Relaxed structures: amorphous Ge40As29Te31

A learned potential made each cell by melting and quenching, and DFT then relaxed it at 0 K.

A cell of the glass, with its volume free (As28Ge39Te30), relaxed in r2SCAN+rVV10:
97
Lattice="13.9603 0 0 0 13.9603 0 0 0 13.9603" pbc="T T T"
Ge 0.174 7.42 0.186
Te 11.842 0.585 0.409
Te 1.5 13.577 0.598
As 9.37 13.67 0.557
As 5.145 5.475 0.776
Ge 7.346 11.005 1.085
As 1.275 3.025 1.342
As 1.326 9.459 1.255
Ge 13.106 10.72 1.429
Te 8.451 7.337 1.501
Te 8.221 3.165 1.612
As 9.675 11.474 1.785
Ge 3.066 1.391 1.916
Te 5.852 13.005 2.022
As 2.102 5.201 2.136
As 13.789 6.066 2.357
Te 4.459 7.49 2.441
Ge 6.597 8.997 2.372
Ge 8.267 5.241 3.176
As 2.333 11.91 3.196
Te 13.778 12.861 3.525
Te 12.307 9.133 3.635
Ge 0.779 7.927 3.722
Ge 8.262 1.779 3.992
Te 10.748 5.261 3.993
Te 10.827 1.191 4.087
Ge 8.798 11.774 4.118
Ge 3.126 0.122 4.22
Te 4.728 3.139 4.189
Ge 7.119 13.573 4.318
Ge 2.347 4.389 4.378
Te 0.048 3.189 4.804
Te 7.256 9.739 4.784
As 6.408 5.103 4.929
Te 3.007 9.986 4.925
Ge 12.999 11.069 5.283
Ge 1.215 1.016 5.701
Ge 5.04 13.463 5.693
As 2.901 6.281 5.82
As 7.924 3.359 5.887
Te 10.582 11.722 6.16
Te 0.371 6.834 6.301
As 8.813 6.698 6.44
Ge 10.122 4.533 6.535
Ge 10.722 0.498 6.64
Ge 4.099 11.483 6.799
As 10.643 8.137 7.185
As 13.2 0.249 7.271
As 2.713 2.326 7.389
Ge 0.35 10.803 7.46
Ge 4.893 1.149 7.561
Ge 3.437 4.721 7.725
Te 5.05 7.946 7.841
As 2.096 12.578 7.77
As 6.964 2.44 7.966
Te 7.899 11.19 8.229
Ge 7.268 6.633 8.339
Ge 1.138 8.572 8.386
As 12.741 2.291 8.512
Ge 5.888 4.55 8.606
Ge 5.459 10.364 8.612
As 11.87 6.599 8.699
As 12.475 11.941 8.736
Ge 9.481 9.246 9.056
Ge 1.121 2.643 9.298
Te 1.623 5.219 9.609
Te 9.54 3.819 9.765
Te 5.332 0.253 10.022
As 13.197 8.151 10.059
Ge 11.619 10.062 10.107
Te 2.191 11.271 10.074
Te 9.454 13.928 10.087
Ge 10.162 6.249 10.429
As 8.149 7.676 10.379
Ge 11.84 1.01 10.487
As 13.265 12.985 10.835
Ge 3.841 6.468 10.993
Ge 4.93 11.112 10.961
Te 5.577 4.394 11.176
Ge 3.196 13.429 11.432
Te 1.358 1.6 11.695
As 8.82 2.853 12.093
As 11.936 11.376 12.218
Ge 9.687 12.479 12.308
Te 7.699 10.695 12.439
Ge 11.252 2.358 12.483
Te 4.455 8.945 12.598
Te 12.879 4.418 12.764
Ge 10.86 6.074 12.769
As 2.194 10.311 13.047
Ge 2.718 3.364 13.304
As 3.095 5.855 13.3
As 6.914 6.485 13.252
Ge 8.827 4.852 13.537
Ge 3.675 12.275 13.691
Te 11.568 8.371 13.757
Te 4.836 1.928 13.922

A cell of the glass, with its volume free (As30Ge41Te32), relaxed in r2SCAN+rVV10:
103
Lattice="14.2918 0 0 0 14.2918 0 0 0 14.2918" pbc="T T T"
As 2.995 8.653 0.105
Ge 1.206 13.827 0.078
Te 3.613 12.918 0.182
Ge 13.417 7.564 0.278
Ge 2.839 4.642 0.822
Te 9.714 9.335 1.093
Te 4.094 1.987 1.464
Te 6.69 11.882 1.52
Ge 11.994 14.041 1.727
Te 4.78 6.218 1.797
Ge 7.045 9.127 1.779
Te 13.636 9.668 1.835
Ge 8.433 1.052 2.022
Te 12.415 5.795 1.965
Ge 1.76 8.677 2.269
As 0.083 13.565 2.328
Te 10.843 2.054 2.383
Te 8.199 5.924 2.494
Ge 10.398 7.36 2.644
Te 1.189 4.556 2.905
Te 10.865 12.075 3.202
Ge 8.297 13.102 3.162
Te 3.103 10.629 3.401
Te 6.718 2.58 3.491
As 0.055 1.409 3.591
Ge 1.487 6.897 4.083
Te 3.806 13.867 4.109
Ge 3.931 6.789 4.163
Te 7.099 9.467 4.598
Ge 7.428 6.809 4.826
Ge 4.474 9.05 4.939
As 10.591 8.247 4.987
As 0.251 11.283 5.016
As 10.316 4.56 5.065
As 12.872 7.28 5.138
Ge 1.978 1.086 5.192
Ge 5.762 0.759 5.313
Ge 12.438 12.602 5.396
Ge 8.513 2.902 5.479
As 7.48 13.247 5.515
As 12.923 0.734 5.605
As 5.483 5.53 5.567
Te 3.186 3.237 5.969
Te 9.453 0.537 6.176
Ge 13.996 9.194 6.16
As 9.363 6.522 6.274
As 0.566 0.431 7.131
Ge 0.938 12.294 7.215
Te 11.698 3.906 7.272
Te 10.763 11.619 7.325
Ge 12.691 6.333 7.413
Ge 4.025 8.584 7.363
Ge 4.984 1.813 7.494
Te 7.114 3.555 7.567
Ge 1.54 8.31 7.611
Te 3.503 12.375 7.628
As 5.619 6.748 7.727
Te 0.913 5.79 7.889
Ge 12.662 9.901 8.089
Te 7.069 10.498 8.403
Ge 6.492 13.128 8.82
Ge 4.248 5.179 9.148
As 11.628 7.885 9.108
Ge 3.705 10.253 9.181
As 14.201 11.387 9.299
As 1.457 2.613 9.784
As 13.425 3.581 9.784
As 1.411 9.498 9.792
Ge 11.106 12.908 9.871
Te 8.727 0.053 10.002
As 12.45 1.306 10.329
Ge 8.273 9.155 10.329
As 8.45 3.315 10.518
Ge 5.972 3.94 10.712
Te 8.892 5.973 10.707
As 0.456 0.487 10.759
Te 3.912 7.199 10.912
As 13.328 7.454 10.895
As 5.238 13.267 11.059
Te 10.36 10.689 11.211
As 4.497 2.019 11.445
Ge 4.562 10.943 11.428
Ge 1.582 6.072 11.481
As 13.253 5.071 11.735
As 2.423 3.408 11.942
Ge 7.455 13.32 12.125
Ge 10.968 5.66 12.413
Te 6.563 9.522 12.546
Ge 11.477 1.533 12.613
Ge 9.235 2.716 12.793
As 11.736 8.003 12.771
Ge 0.985 1.566 12.928
Te 0.255 11.854 12.872
Ge 2.674 10.811 13.144
Te 5.833 5.008 13.162
Ge 8.515 11.364 13.384
Ge 8.13 6.445 13.488
Te 11.247 13.354 13.577
Ge 5.536 2.376 13.681
As 7.676 1.088 13.85
As 1.419 6.854 13.858
Te 13.281 2.728 14.117
As 9.781 4.594 14.248

A cell of the glass, with its volume free (As28Ge39Te30), relaxed in r2SCAN+rVV10:
97
Lattice="13.9344 0 0 0 13.9344 0 0 0 13.9344" pbc="T T T"
Ge 12.326 7.092 0.025
Te 10.037 8.52 0.022
Ge 9.73 4.607 0.139
Ge 8.918 12.761 0.093
Ge 10.714 11.043 0.615
Te 1.137 0.493 0.781
Ge 6.67 6.895 0.759
As 10.513 0.615 0.877
Ge 2.614 6.433 0.924
Ge 7.074 0.263 1.12
Ge 1.095 3.131 1.133
As 12.591 3.229 1.164
Te 4.54 13.575 1.386
Te 5.925 4.416 1.457
Te 1.447 8.696 1.773
Ge 13.169 7.457 2.322
Ge 8.632 8.277 2.515
As 7.798 10.79 2.514
Te 5.334 9.941 2.561
Te 9.711 5.146 2.786
As 3.871 5.644 2.919
As 11.746 11.211 2.879
Ge 1.807 4.264 3.234
Te 7.877 1.518 3.311
Ge 12.122 4.224 3.392
Te 11.269 8.797 3.728
Ge 10.104 12.97 3.893
Ge 4.542 0.125 4.002
As 13.919 5.834 4
Te 2.025 11.004 4.093
As 4.458 2.546 4.225
As 0.773 1.038 4.362
Ge 6.276 5.602 4.774
As 8.231 11.497 4.811
Ge 6.827 13.532 4.789
Ge 3.078 7.293 4.883
Ge 4.981 9.005 4.971
As 2.175 2.924 5.245
Ge 2.46 13.359 5.188
Te 7.49 7.973 5.377
As 13.684 11.242 5.422
As 11.472 3.086 5.54
Te 7.948 3.908 6.085
Ge 13.027 1.294 6.203
Te 11.307 13.148 6.411
Ge 12.668 5.122 6.54
Ge 5.434 2.849 6.586
Te 4.399 5.787 6.715
As 13.354 9.108 6.67
Ge 1.689 8.119 6.796
As 5.081 10.698 6.831
As 1.104 12.528 7.12
Te 6.629 0.326 7.342
Te 10.418 6.544 7.369
Ge 6.956 9.258 7.67
Te 3.546 0.626 7.768
Ge 3.233 9.602 8.03
Ge 9.367 0.498 8.091
As 0.537 0.766 8.263
Te 9.277 10.349 8.255
Te 0.05 4.23 8.747
Ge 8.233 4.739 8.669
Ge 1.086 6.607 8.697
Te 10.396 2.955 8.888
Ge 3.45 3.218 8.914
As 13.173 10.173 8.887
Ge 1.568 11.085 9.071
As 6.393 7.471 9.244
Te 6.112 3.036 9.839
As 10.997 6.887 9.897
Ge 13.25 7.901 9.877
Ge 4.354 8.611 9.932
As 13.403 13.445 10.226
As 9.834 13.317 10.33
As 10.012 9.127 10.461
Te 2.852 6.561 10.649
As 1.966 12.881 10.743
Te 5.442 12.955 10.733
Ge 7.819 8.202 11.096
Ge 10.581 1.591 11.172
Te 2.507 2.217 11.263
As 13.013 1.604 11.537
Ge 5.244 5.021 11.454
Ge 4.748 10.531 11.548
Ge 7.833 13.477 11.802
Te 7.853 5.782 12.387
Te 0.077 8.251 12.364
Te 2.419 11.015 12.683
Te 7.017 10.016 12.787
As 7.115 1.651 12.961
Te 12.77 11.572 12.998
As 4.075 3.42 13.091
As 1.887 4.594 13.24
Ge 9.462 2.246 13.301
As 12.035 4.782 13.251
Te 4.415 7.712 13.496
Ge 12.664 0.214 13.561

A cell of the glass, with its volume free (As30Ge41Te32), relaxed in r2SCAN+rVV10:
103
Lattice="14.2991 0 0 0 14.2991 0 0 0 14.2991" pbc="T T T"
Te 14.285 8.32 0.041
Ge 5.095 12.42 0.301
Ge 9.939 7.662 0.537
As 7.469 13.304 0.541
Ge 14.293 3.812 0.594
Te 4.884 2.267 0.792
As 8.892 2.78 0.751
Te 8.142 9.62 0.754
Ge 3.312 10.678 0.962
Te 6.585 5.863 1.333
As 2.065 0.837 1.45
Te 11.587 11.211 1.386
Ge 7.106 1.206 1.6
Ge 11.192 6.177 2.299
As 0.351 13.458 2.294
As 13.571 4.148 2.942
Te 2.787 6.443 2.908
As 1.779 10.201 2.871
Te 11.221 1.001 2.999
As 5.568 9.636 3.227
As 4.111 13.277 3.207
Te 12.854 8.063 3.348
Ge 0.332 6.22 3.798
As 0.767 2.515 3.99
Ge 3.416 8.763 4.044
As 1.883 12.408 3.98
As 7.683 12.605 3.954
As 7.212 0.771 4.051
Te 4.284 3.338 4.104
Te 9.382 9.445 4.137
As 13.566 0.506 4.164
As 8.036 4.613 4.181
Ge 4.835 0.843 4.698
As 10.116 5.892 4.697
As 5.435 11.715 4.668
Ge 7.03 8.58 4.906
Ge 10.451 2.182 5.262
As 11.783 4.233 5.465
Te 12.513 11.876 5.486
As 6.66 6.19 5.579
As 8.134 2.848 5.964
Ge 10.251 10.974 6.073
Ge 0.419 5.721 6.223
As 8.779 12.956 6.155
As 0.608 3.21 6.379
Ge 3.018 3.87 6.356
Ge 3.196 8.256 6.453
Ge 8.806 6.534 6.764
Te 1.719 14.231 6.768
Te 1.078 9.797 6.929
Ge 4.286 0.542 7.136
Ge 6.684 9.507 7.181
As 2.57 6.079 7.305
Te 11.536 1.073 7.432
Te 12.823 6.983 7.58
Ge 3.325 11.279 7.647
Ge 7.266 11.831 7.687
Ge 11.613 3.748 7.942
Te 8.932 4.316 8.167
Te 4.431 2.872 8.291
As 4.556 9.08 8.302
As 10.347 9.813 8.284
As 8.434 8.282 8.43
Ge 5.8 13.532 8.636
Ge 14.161 8.798 9.207
Te 13.061 12.359 9.184
Ge 0.868 13.895 9.239
Te 7.484 1.11 9.347
Ge 13.783 4.208 9.347
Te 8.92 11.507 9.706
Ge 10.073 0.268 9.768
As 2.367 11.997 9.935
Te 1.816 7.09 10.244
Te 13.894 1.64 10.568
Ge 4.475 12.942 10.639
Te 10.625 6.617 10.744
Te 10.011 2.798 11.016
Ge 12.7 5.217 11.484
Ge 3.564 9.164 11.459
Te 6.99 7.55 11.64
Te 6.029 4.063 11.719
As 3.565 0.63 11.81
Te 11.535 10.25 11.775
Ge 1.368 10.563 11.804
Ge 13.46 12.115 11.86
Ge 1.707 2.569 12.146
Te 5.651 11.217 12.226
Ge 0.192 6.756 12.269
As 7.439 14.195 12.527
Ge 5.652 1.663 12.654
Ge 9.078 6.433 12.831
Ge 9.354 1.386 13.079
Te 1.848 5.153 13.571
Ge 9.984 11.984 13.623
Te 11.453 14.27 13.575
Ge 7.713 4.5 13.692
Te 11.919 4.436 13.876
As 1.592 11.828 13.944
Ge 3.098 13.747 13.944
As 0.368 1.535 14.091
Ge 6.33 7.97 14.111
Te 3.681 8.321 14.054
Ge 11.809 9.157 14.13

A cell of the glass, with its volume free (As28Ge39Te30), relaxed in r2SCAN+rVV10:
97
Lattice="13.9717 0 0 0 13.9717 0 0 0 13.9717" pbc="T T T"
Te 4.891 10.538 0.462
Ge 11.4 11.101 0.553
Te 0.574 6.497 1.196
As 3.173 6.473 1.472
Te 6.714 6.742 1.562
Ge 1.924 12.691 2.057
Te 10.608 6.345 2.244
As 10.85 2.545 2.278
Te 6.984 2.628 2.275
As 13.421 2.725 2.327
Ge 3 10.394 2.31
As 4.415 13.194 2.273
Te 2.554 2.504 2.364
Te 11.427 13.881 2.495
Te 9.876 10.155 2.924
Te 7.683 12.939 2.859
Ge 4.801 1.447 3.232
Ge 13.375 5.066 3.326
Ge 3.467 8.151 3.253
As 13.87 9.13 3.263
Ge 3.122 4.871 3.387
Ge 5.906 7.854 3.824
Ge 11.594 8.307 3.767
As 4.188 11.79 4.239
Ge 0.768 12.934 4.313
Ge 7.537 3.939 4.428
Ge 9.881 12.564 4.358
Ge 13.143 0.862 4.488
Ge 9.673 5.222 4.454
Ge 1.489 7.774 4.635
Ge 6.576 11.452 4.707
As 1.326 5.344 4.967
Te 5.455 5.504 5.144
Ge 7.688 9.198 5.111
Ge 0 10.66 5.261
As 4.139 1.675 5.568
Te 11.624 3.844 5.599
Ge 2.838 13.491 5.591
Ge 11.397 7.84 6.203
Te 8.322 2.287 6.29
Te 9.002 6.782 6.424
Ge 6.155 0.875 6.733
Te 1.844 9.356 6.669
Te 11.748 10.479 6.795
Te 11.969 13.816 6.838
Te 0.806 2.704 6.852
As 6.2 12.437 6.947
As 12.751 5.841 6.976
Te 6.029 9.018 7.259
As 8.47 12.289 7.894
Ge 0.145 0.57 8.203
Te 2.479 13.15 8.171
Ge 2.995 3.633 8.261
Te 1.813 6.026 8.797
Ge 7.62 10.203 8.965
Te 11.247 5.368 9.097
Te 5.745 1.18 9.335
As 9.342 8.472 9.278
As 0.384 10.632 9.441
Ge 8.019 13.924 9.725
Te 9.98 1.702 9.869
As 5.909 6.16 9.936
As 13.201 8.505 9.858
Te 4.105 8.967 10.022
As 7.386 4.09 10.109
Ge 13.695 1.958 10.296
Ge 13.358 4.544 10.426
As 10.923 11.809 10.46
Te 2.41 2.225 10.589
Ge 11.082 9.376 10.829
Ge 7.864 7.352 10.913
As 6.067 10.578 10.927
As 13.287 12.301 10.878
Ge 2.22 10.446 11.121
Ge 2.055 6.333 11.382
As 9.145 5.331 11.483
Te 3.135 12.79 11.736
Ge 4.492 6.661 11.946
As 7.705 12.8 11.909
As 0.039 7.687 12.069
Ge 10.86 1.023 12.269
Ge 6.703 3.185 12.312
Ge 1.998 4.047 12.455
As 7.468 9.204 12.451
As 13.353 0.982 12.597
As 10.105 12.635 12.662
Te 12.038 4.635 12.94
Te 6.426 0.696 13.204
As 1.337 9.483 13.173
As 13.737 11.375 13.206
Te 10.886 8.74 13.37
Te 4.523 4.249 13.495
Ge 1.31 13.322 13.627
As 8.344 4.453 13.682
Ge 5.6 8.184 13.663
Ge 10.23 2.842 13.832
Ge 0.005 3.093 13.85

A cell of the glass, with its volume free (As30Ge41Te32), relaxed in r2SCAN+rVV10:
103
Lattice="14.2571 0 0 0 14.2571 0 0 0 14.2571" pbc="T T T"
Te 2.487 0.434 0.089
As 5.912 6.386 0.299
As 7.081 4.222 0.597
As 9.515 8.333 0.622
Ge 2.416 12.099 0.57
Ge 6.298 12.057 0.596
Ge 10.572 10.584 0.737
Te 12.941 13.776 0.835
Ge 0.014 11.441 0.936
Ge 0.11 1.928 1.046
Ge 10.697 5.699 1.446
Te 0.266 6.006 1.473
Ge 9.843 1.612 1.777
Te 11.926 3.189 1.991
Te 3.171 3.934 2.041
Te 7.435 9.12 2.034
Te 6.222 0.309 2.137
Ge 3.809 1.392 2.135
Te 3.627 8.463 2.325
As 8.39 5.074 2.522
Ge 3.401 11.061 2.661
Ge 11.041 13.852 2.769
Ge 1.18 7.923 2.946
As 14.208 10.112 3.033
As 10.609 11.383 3.087
As 8.427 2.782 3.457
Ge 0.248 1.645 3.586
Te 11.601 7.063 3.669
As 5.46 11.389 3.99
Ge 8.439 10.425 4.163
As 1.571 11.485 4.221
Te 2.667 0.697 4.381
Ge 12.48 0.496 4.588
As 10.397 3.599 4.658
Ge 12.294 10.441 4.728
Te 0.21 4 4.763
Ge 5.613 13.887 4.766
Ge 9.56 8.234 4.877
Te 5.619 5.652 5.08
Te 1.629 7.219 5.438
Ge 5.753 2.801 5.632
Te 8.273 13.605 5.551
As 4.809 9.773 5.763
Ge 7.871 6.647 5.937
Ge 2.281 9.773 5.87
Te 13.217 12.668 5.96
As 11.102 1.768 6.201
Ge 9.046 4.563 6.456
Ge 12.751 3.564 6.678
Te 10.844 9.272 7.064
Ge 13.536 7.791 7.236
Te 3.687 3.08 7.507
Te 11.199 5.522 7.54
Ge 5.364 11.384 7.532
Te 3.526 13.285 7.526
As 7.833 12.022 7.604
Te 7.561 2.843 7.717
As 0.016 0.805 7.814
Te 0.613 10.126 7.865
Ge 5.513 5.071 8.211
Te 3.525 7.165 8.226
Te 7.123 7.773 8.246
Te 0.023 3.299 8.828
Te 11.322 12.181 8.762
Ge 9.219 8.955 9.197
Ge 4.284 1.101 9.294
As 7.218 13.758 9.253
Ge 1.796 0.433 9.501
Ge 12.692 14.236 9.538
Te 13.962 6.521 9.839
As 4.963 10.456 9.826
As 10.985 1.658 10.172
Ge 12.111 4.469 10.291
As 2.738 11.242 10.586
Ge 9.17 14.252 10.729
Ge 6.161 4.692 10.786
As 3.037 7.232 10.752
Ge 12.758 8.806 10.807
Ge 6.536 12.045 10.932
Te 10.38 7.264 10.963
As 1.472 9.128 10.994
As 8.339 3.52 11.131
Ge 8.553 10.567 11.104
Ge 5.154 8.332 11.181
As 10.434 12.185 11.318
Te 0.284 13.619 11.349
Te 4.319 3.385 12.208
Ge 6.747 6.707 12.216
As 7.75 1.359 12.259
As 11.797 1.627 12.526
Ge 8.58 8.452 12.554
Te 13.158 3.884 12.703
As 5.383 13.327 12.703
Ge 3.698 11.565 12.799
As 9.023 4.548 13.32
As 13.09 8.279 13.303
As 1.548 6.202 13.404
As 1.3 8.685 13.448
Te 5.07 9.476 13.51
As 12.627 10.7 13.515
Ge 9.633 2.15 13.626
Ge 3.806 5.194 14.023
Te 8.905 12.427 14.108
